Relaxed structures from a DFT study of the reaction (O)2TiCl2* + H2O → (O)2TiCl(OH)* + HCl (co-reactant's ligand exchange; following O-H* + TiCl4 → O-TiCl3* + HCl and then O-H* + O-TiCl3* → (O)2TiCl2* + HCl; the grafted Ti is bonded to two O of the surface) on hydroxylated anatase TiO2(001), with 4.7 terminal OH per nm²

They can include metastable forms and reference structures, such as a clean host or a free molecule. Learned potentials proposed many of the starting structures, and made any amorphous part.

A slab (ClH11O79Ti37), relaxed in r2SCAN+rVV10 with the first 63 atoms held:
128
Lattice="11.3252 0 0 0 11.3252 0 0 0 27.5" pbc="T T F"
H 8.209 0.358 6
H 1.219 0.565 6.51
H 5.074 3.08 6.616
O 7.602 0.597 6.709
H 11.316 2.146 6.725
O 0.296 0.587 6.818
O 3.492 0.589 6.821
H 3.692 1.567 6.768
H 7.426 2.144 6.76
O 11.254 3.138 6.788
O 4.137 3.077 6.883
O 7.269 3.125 6.881
O 0.017 5.879 7.621
O 3.733 5.895 7.627
O 7.56 5.909 7.598
O 11.28 9.149 7.622
O 3.805 9.166 7.598
O 7.571 9.197 7.658
Ti 11.31 4.165 8.206
Ti 3.755 10.856 8.22
Ti 7.536 10.867 8.233
Ti 3.772 4.221 8.28
Ti 7.527 4.213 8.252
Ti 11.322 10.812 8.269
Ti -0.001 7.499 8.414
Ti 3.772 7.538 8.405
Ti 7.549 7.511 8.417
O 9.453 11.131 8.65
O 5.666 11.151 8.643
O 1.91 3.917 8.657
O 9.411 4.004 8.693
O 5.644 4.198 8.778
O 5.663 7.532 8.775
O 9.434 7.519 8.785
O 1.884 7.566 8.78
O 1.871 10.9 8.752
O 3.765 3.738 10.233
O 7.541 3.722 10.218
O 11.323 3.737 10.187
O 7.551 11.246 10.197
O 11.315 11.25 10.237
O 3.781 11.277 10.204
O 3.774 7.502 10.328
O 7.546 7.479 10.333
O 11.324 7.494 10.337
Ti 1.874 3.714 10.639
Ti 9.431 3.734 10.633
Ti 5.655 11.305 10.639
Ti 9.438 11.298 10.65
Ti 5.659 3.75 10.664
Ti 1.887 7.501 10.727
Ti 5.658 7.518 10.728
Ti 9.437 7.51 10.728
Ti 1.89 11.271 10.658
O 1.876 1.839 11.058
O 5.665 1.846 11.06
O 9.434 1.844 11.06
O 1.883 5.615 11.093
O 5.657 5.632 11.125
O 9.435 5.617 11.103
O 1.894 9.389 11.119
O 5.66 9.404 11.093
O 9.427 9.398 11.096
O 1.896 11.288 12.643
O 5.662 11.296 12.622
O 9.429 11.294 12.631
O 1.879 3.726 12.673
O 5.665 3.732 12.693
O 9.43 3.731 12.682
O 1.9 7.503 12.69
O 5.648 7.521 12.694
O 9.424 7.511 12.686
Ti 1.895 9.409 13.034
Ti 5.658 9.418 13.027
Ti 9.428 9.416 13.022
Ti 1.892 1.845 13.099
Ti 5.665 1.842 13.107
Ti 9.437 1.856 13.103
Ti 1.883 5.594 13.112
Ti 5.65 5.597 13.118
Ti 9.428 5.596 13.112
O 3.777 9.448 13.432
O 7.543 9.436 13.421
O 11.324 9.419 13.405
O 7.557 1.84 13.542
O 11.323 1.826 13.517
O 3.776 1.852 13.534
O 11.316 5.643 13.533
O 3.771 5.631 13.561
O 7.534 5.648 13.552
O 5.671 1.536 15.026
O 1.876 1.57 15.033
O 1.885 9.379 14.982
O 5.662 9.384 14.985
O 9.434 9.384 14.966
O 9.453 1.61 15.055
O 1.876 5.816 15.077
O 5.65 5.777 15.116
O 9.427 5.813 15.08
Ti 3.774 9.41 15.35
Ti 7.548 9.398 15.339
Ti 11.322 9.39 15.313
Ti 0.007 1.371 15.492
Ti 3.779 1.399 15.517
Ti 7.549 1.386 15.521
Ti 3.767 6.051 15.543
Ti 7.535 6.056 15.526
Ti 11.316 6.072 15.51
O 3.756 7.724 16.111
O 7.561 7.736 16.111
O 11.315 7.751 16.1
O 7.578 11.017 16.142
O 11.313 11.021 16.105
O 3.764 11.014 16.151
O 3.797 2.468 16.89
O 0.058 2.347 17.013
O 7.512 2.425 16.962
H 7.343 3.409 16.953
H 3.794 3.455 17.039
O 7.557 4.99 17.008
O 11.303 5.132 17.042
O 3.696 5.02 17.068
H 8.278 4.952 17.663
H 3.159 5.251 17.837
Ti 11.134 3.712 18.109
H 8.802 2.967 18.396
O 9.423 3.658 18.689
Cl 1.384 3.853 19.684
